Relaxed structures: P4/nmm BiOF(001) on Cc Ga2Se3(010)

6 cells of BiOF(001) on 2 of Ga2Se3(010), with [100] along [101]; the film is strained by +4.2% and −3.1% in the plane and +0.1% along its normal. The learned potential PET-MAD placed the film on the substrate, for up to three pairs of terminations. DFT then relaxed up to 6 Å on each side of the interface, with the rest of the substrate held and the rest of the film rigid, and the same atoms of each slab alone.

The interface (36 Bi, 36 F, 32 Ga, 36 O and 48 Se atoms), relaxed in r2SCAN+rVV10:
188
Lattice="4.5158 6.3271 0 -8.7997 6.3271 0 0 0 53.76" pbc="T T F"
Se -4.457 5.337 6.596
Se 2.2 5.337 6.596
Se 0.116 2.292 6.748
Se -2.026 8.619 6.748
Ga -2.509 6.401 7.203
Ga 4.149 6.401 7.203
Se -5.508 8.562 8.581
Se 1.149 8.563 8.581
Ga -1.055 2.98 8.684
Ga -5.377 6.078 8.664
Ga 1.281 6.078 8.664
Ga -3.197 9.307 8.684
Se -1.085 5.409 8.869
Se -3.227 11.736 8.869
Ga -4.388 3.164 10.607
Ga -6.529 9.491 10.607
Se 0.042 2.112 10.697
Se -4.313 5.493 10.68
Se 2.345 5.493 10.68
Se -2.1 8.439 10.697
Se -5.435 8.437 12.541
Se 1.223 8.437 12.541
Ga -1.078 3.166 12.605
Se -7.608 5.497 12.561
Se -0.95 5.497 12.561
Ga -3.22 9.493 12.605
Se -4.448 5.426 14.423
Se 2.21 5.426 14.423
Ga -2.104 6.135 14.498
Ga -4.246 12.462 14.498
Se -0.048 2.263 14.645
Se -2.19 8.59 14.645
Ga -6.504 9.298 14.57
Ga 0.154 9.298 14.57
Se -3.208 2.333 16.507
Se -1.035 5.274 16.527
Ga -5.478 6.329 16.463
Ga 1.18 6.329 16.463
Se -5.35 8.66 16.507
Se -3.177 11.601 16.527
Se 0.121 2.333 18.394
Se -4.364 5.274 18.374
Se 2.294 5.274 18.374
Ga -2.149 6.329 18.438
Ga 4.509 6.329 18.438
Se -2.021 8.66 18.394
Ga -1.033 2.971 20.331
Se -5.519 8.59 20.256
Se 1.139 8.59 20.256
Ga -3.175 9.298 20.331
Ga -5.433 6.135 20.403
Ga 1.225 6.135 20.403
Se -1.119 5.426 20.478
Se -3.261 11.754 20.478
Ga 2.251 3.166 22.296
Se -4.279 5.497 22.34
Se 2.379 5.497 22.34
Ga 0.109 9.493 22.296
Se 0.036 2.11 22.36
Se -2.106 8.437 22.36
Se -7.647 5.512 24.186
Se -0.934 5.495 24.156
Se 1.238 8.432 24.205
Se -5.434 8.452 24.225
Ga -1.052 3.171 24.285
Ga -3.212 9.512 24.27
Se -4.429 5.451 26.064
Ga -2.065 6.13 26.104
Se 2.26 5.432 26.235
Ga -6.514 9.319 26.242
Ga 0.118 9.352 26.163
Ga -4.169 12.431 26.201
Se -0.025 2.245 26.337
Se -2.183 8.588 26.305
Se -3.167 2.361 28.077
Se -1.131 5.281 28.124
Ga -5.588 6.266 28.052
Ga 0.937 6.369 28.073
Se -5.297 8.614 28.148
Se -3.209 11.629 28.228
F -4.752 5.661 29.68
F 1.398 6.04 29.94
F -0.983 3.001 30.522
F -1.968 8.559 30.504
F -7.13 7.431 30.663
F -4.733 10.441 30.704
Bi 1.193 3.324 31.215
Bi -2.452 10.727 31.24
Bi -1.641 5.562 31.305
Bi 3.596 6.604 31.292
Bi -4.652 7.753 31.325
Bi 0.539 8.752 31.292
O -2.811 4.043 32.431
O -0.486 7.162 32.436
O 2.43 5.149 32.536
O 2.087 7.742 32.537
O 0.178 1.913 32.615
O -0.163 4.563 32.58
O -5.65 6.166 32.55
O -3.092 6.671 32.575
O -3.449 9.309 32.64
O -0.841 9.831 32.622
O -6.049 8.807 32.695
O -3.762 11.957 32.686
Bi -1.384 2.889 33.858
Bi -4.293 5.026 33.863
Bi 0.924 6.065 33.853
Bi -7.158 7.128 33.872
Bi -2.037 8.142 33.887
Bi -4.986 10.361 33.867
F -1.545 5.791 34.728
F 3.546 6.927 34.748
F 0.777 8.897 34.713
F 1.375 3.787 34.767
F -4.322 7.803 34.775
F -2.104 11.048 34.758
F -1.215 3.087 36.602
F -4.148 5.196 36.602
F 1.043 6.251 36.602
F -7.081 7.305 36.602
F -1.89 8.36 36.602
F -4.823 10.469 36.602
Bi 1.304 3.508 37.465
Bi -1.629 5.617 37.465
Bi 3.562 6.671 37.465
Bi -4.562 7.726 37.465
Bi 0.629 8.78 37.465
Bi -2.304 10.889 37.465
O 0.199 1.964 38.722
O -2.734 4.073 38.722
O 2.457 5.127 38.722
O -5.667 6.182 38.722
O -0.476 7.236 38.722
O -3.409 9.345 38.722
O -0.139 4.6 38.799
O -3.072 6.709 38.799
O 2.119 7.764 38.799
O -6.005 8.818 38.799
O -0.814 9.873 38.799
O -3.747 11.982 38.799
Bi -1.297 2.975 40.056
Bi -4.23 5.084 40.056
Bi 0.961 6.139 40.056
Bi -7.164 7.193 40.056
Bi -1.972 8.248 40.056
Bi -4.906 10.357 40.056
F 1.382 3.62 40.918
F -1.551 5.729 40.918
F 3.64 6.784 40.918
F -4.484 7.838 40.918
F 0.707 8.893 40.918
F -2.226 11.002 40.918
F -1.148 3.179 42.771
F -4.082 5.288 42.771
F 1.11 6.343 42.771
F -7.015 7.397 42.771
F -1.824 8.451 42.771
F -4.757 10.56 42.771
Bi 1.239 3.397 43.672
Bi -1.694 5.505 43.672
Bi 3.497 6.56 43.672
Bi -4.627 7.615 43.672
Bi 0.564 8.669 43.672
Bi -2.369 10.778 43.672
O 0.171 1.905 44.914
O -2.762 4.014 44.914
O 2.429 5.069 44.914
O -5.696 6.123 44.914
O -0.504 7.178 44.914
O -3.438 9.287 44.914
O -0.169 4.541 45.013
O -3.102 6.65 45.013
O 2.089 7.704 45.013
O -6.035 8.759 45.013
O -0.844 9.813 45.013
O -3.777 11.922 45.013
Bi -1.387 2.825 46.27
Bi -4.321 4.934 46.27
Bi 0.87 5.988 46.27
Bi -7.254 7.043 46.27
Bi -2.063 8.097 46.27
Bi -4.996 10.206 46.27
F -0.752 0.619 47.124
F -3.685 2.728 47.124
F 1.506 3.782 47.124
F -6.618 4.837 47.124
F -1.427 5.891 47.124
F -4.36 8.001 47.124

The strained slab of P4/nmm BiOF(001) alone (36 Bi, 36 F and 36 O atoms), relaxed in r2SCAN+rVV10:
108
Lattice="4.5158 6.3271 0 -8.7997 6.3271 0 0 0 30.24" pbc="T T F"
F -1.089 3.25 6.789
F -4.024 5.359 6.787
F 1.17 6.409 6.796
F -6.955 7.469 6.799
F -1.765 8.515 6.8
F -4.697 10.633 6.777
Bi 1.212 3.355 7.632
Bi -1.721 5.465 7.626
Bi 3.472 6.516 7.625
Bi -4.654 7.574 7.628
Bi 0.536 8.624 7.626
Bi -2.399 10.732 7.627
O 0.176 1.902 8.879
O -2.755 4.012 8.874
O 2.438 5.069 8.879
O -5.692 6.124 8.875
O -0.503 7.178 8.878
O -3.432 9.285 8.882
O -0.16 4.546 8.973
O -3.091 6.653 8.972
O 2.103 7.709 8.971
O -6.026 8.759 8.976
O -0.836 9.81 8.973
O -3.768 11.922 8.975
Bi -1.353 2.872 10.215
Bi -4.287 4.978 10.211
Bi 0.906 6.036 10.213
Bi -7.22 7.086 10.217
Bi -2.03 8.142 10.219
Bi -4.962 10.25 10.217
F 1.45 3.694 11.098
F -1.48 5.797 11.094
F 3.708 6.857 11.097
F -4.422 7.905 11.097
F 0.776 8.965 11.094
F -2.156 11.072 11.103
F -1.205 3.074 12.962
F -4.138 5.183 12.962
F 1.053 6.237 12.962
F -7.072 7.292 12.962
F -1.88 8.346 12.962
F -4.814 10.455 12.962
Bi 1.314 3.494 13.825
Bi -1.62 5.603 13.825
Bi 3.572 6.658 13.825
Bi -4.553 7.712 13.825
Bi 0.638 8.767 13.825
Bi -2.295 10.876 13.825
O 0.209 1.95 15.082
O -2.725 4.059 15.082
O 2.467 5.114 15.082
O -5.658 6.168 15.082
O -0.467 7.223 15.082
O -3.4 9.332 15.082
O -0.129 4.587 15.159
O -3.062 6.696 15.159
O 2.129 7.75 15.159
O -5.996 8.805 15.159
O -0.804 9.859 15.159
O -3.738 11.968 15.159
Bi -1.288 2.961 16.416
Bi -4.221 5.071 16.416
Bi 0.97 6.125 16.416
Bi -7.154 7.179 16.416
Bi -1.963 8.234 16.416
Bi -4.896 10.343 16.416
F 1.392 3.607 17.278
F -1.541 5.715 17.278
F 3.65 6.77 17.278
F -4.475 7.825 17.278
F 0.717 8.879 17.278
F -2.217 10.988 17.278
F -1.139 3.165 19.131
F -4.072 5.274 19.131
F 1.119 6.329 19.131
F -7.005 7.383 19.131
F -1.814 8.438 19.131
F -4.747 10.547 19.131
Bi 1.249 3.383 20.032
Bi -1.684 5.492 20.032
Bi 3.507 6.547 20.032
Bi -4.618 7.601 20.032
Bi 0.573 8.656 20.032
Bi -2.36 10.765 20.032
O 0.181 1.892 21.274
O -2.753 4.001 21.274
O 2.439 5.055 21.274
O -5.686 6.11 21.274
O -0.495 7.164 21.274
O -3.428 9.273 21.274
O -0.159 4.527 21.373
O -3.092 6.636 21.373
O 2.099 7.691 21.373
O -6.025 8.745 21.373
O -0.834 9.8 21.373
O -3.768 11.909 21.373
Bi -1.378 2.811 22.63
Bi -4.311 4.92 22.63
Bi 0.88 5.975 22.63
Bi -7.244 7.029 22.63
Bi -2.053 8.084 22.63
Bi -4.987 10.193 22.63
F -0.742 0.605 23.484
F -3.676 2.714 23.484
F 1.516 3.769 23.484
F -6.609 4.823 23.484
F -1.418 5.878 23.484
F -4.351 7.987 23.484
